Relaxed structures from a DFT study of C on Se's site in free-standing monolayer 2H-MoSe2

They can include metastable forms and reference structures, such as a clean host or a free molecule. Learned potentials proposed many of the starting structures, and made any amorphous part.

A slab (CMo36Se71, charge -2), relaxed in rev-vdW-DF2:
108
Lattice="19.8217 0 0 -9.9108 17.1661 0 0 0 19" pbc="T T F"
Se 0 1.909 7.664
Se 3.306 1.91 7.932
Se 16.516 1.91 7.933
Se -1.656 4.769 7.932
Se 1.656 4.77 7.932
Se -8.263 16.208 7.934
Se 8.263 16.208 7.934
Se 6.609 1.901 7.977
Se 9.911 1.904 7.994
Se 13.213 1.902 7.977
Se 4.96 4.771 7.97
Se 8.26 4.765 7.994
Se 11.562 4.765 7.994
Se 14.862 4.771 7.97
Se -3.3 7.633 7.977
Se 0 7.633 7.965
Se 3.3 7.634 7.977
Se 6.605 7.632 7.994
Se 9.911 7.629 8
Se 13.217 7.632 7.994
Se -4.953 10.492 7.994
Se -1.65 10.494 7.99
Se 1.65 10.494 7.99
Se 4.952 10.492 7.994
Se 8.255 10.491 7.994
Se 11.566 10.491 7.994
Se 9.911 13.344 7.971
Se -6.602 13.352 7.977
Se -3.3 13.351 7.99
Se 0 13.352 7.993
Se 3.301 13.351 7.99
Se 6.602 13.353 7.977
Se -4.954 16.211 7.966
Se -1.65 16.209 7.99
Se 1.65 16.209 7.99
Se 4.954 16.211 7.966
Mo -1.524 2.788 9.549
Mo 1.524 2.789 9.548
Mo 3.292 0.006 9.611
Mo 16.529 0.006 9.611
Mo 0 0.153 9.551
Mo 4.953 2.866 9.633
Mo 14.869 2.866 9.633
Mo 0 5.711 9.61
Mo 3.307 5.718 9.633
Mo 16.515 5.718 9.633
Mo 8.265 14.302 9.634
Mo 11.556 14.302 9.634
Mo 8.252 2.853 9.662
Mo 11.569 2.853 9.662
Mo 6.603 5.719 9.657
Mo 9.911 5.717 9.667
Mo 13.218 5.719 9.658
Mo -4.946 8.581 9.662
Mo -1.646 8.579 9.651
Mo 1.646 8.579 9.651
Mo 4.946 8.581 9.661
Mo 8.255 8.585 9.667
Mo 11.567 8.585 9.667
Mo -3.301 11.446 9.664
Mo 0 11.445 9.664
Mo 3.301 11.446 9.664
Mo 9.911 11.447 9.658
Mo -6.604 11.453 9.662
Mo 6.604 11.453 9.662
Mo -4.957 14.312 9.652
Mo -1.651 14.305 9.664
Mo 1.651 14.305 9.664
Mo 4.957 14.313 9.652
Mo -3.311 17.163 9.652
Mo 0 17.163 9.664
Mo 3.311 17.163 9.652
C 0 1.91 10.526
Se 3.215 1.923 11.266
Se 6.578 1.904 11.323
Se 9.911 1.905 11.333
Se 13.244 1.905 11.324
Se 16.606 1.923 11.267
Se -1.621 4.685 11.267
Se 1.621 4.685 11.266
Se 4.935 4.756 11.313
Se 8.25 4.762 11.333
Se 11.571 4.762 11.333
Se 14.887 4.756 11.314
Se -3.287 7.605 11.324
Se 0 7.59 11.311
Se 3.287 7.606 11.323
Se 6.598 7.625 11.333
Se 9.911 7.629 11.336
Se 13.224 7.625 11.333
Se -4.953 10.491 11.333
Se -1.649 10.481 11.331
Se 1.649 10.481 11.331
Se 4.953 10.491 11.333
Se 8.258 10.5 11.333
Se 11.564 10.5 11.333
Se -6.62 13.378 11.324
Se -3.311 13.358 11.331
Se 0 13.351 11.336
Se 3.311 13.358 11.331
Se 6.62 13.378 11.324
Se 9.911 13.373 11.315
Se -4.991 16.232 11.311
Se -1.662 16.215 11.331
Se 1.662 16.215 11.331
Se 4.991 16.233 11.311
Se -8.318 16.28 11.267
Se 8.318 16.28 11.267
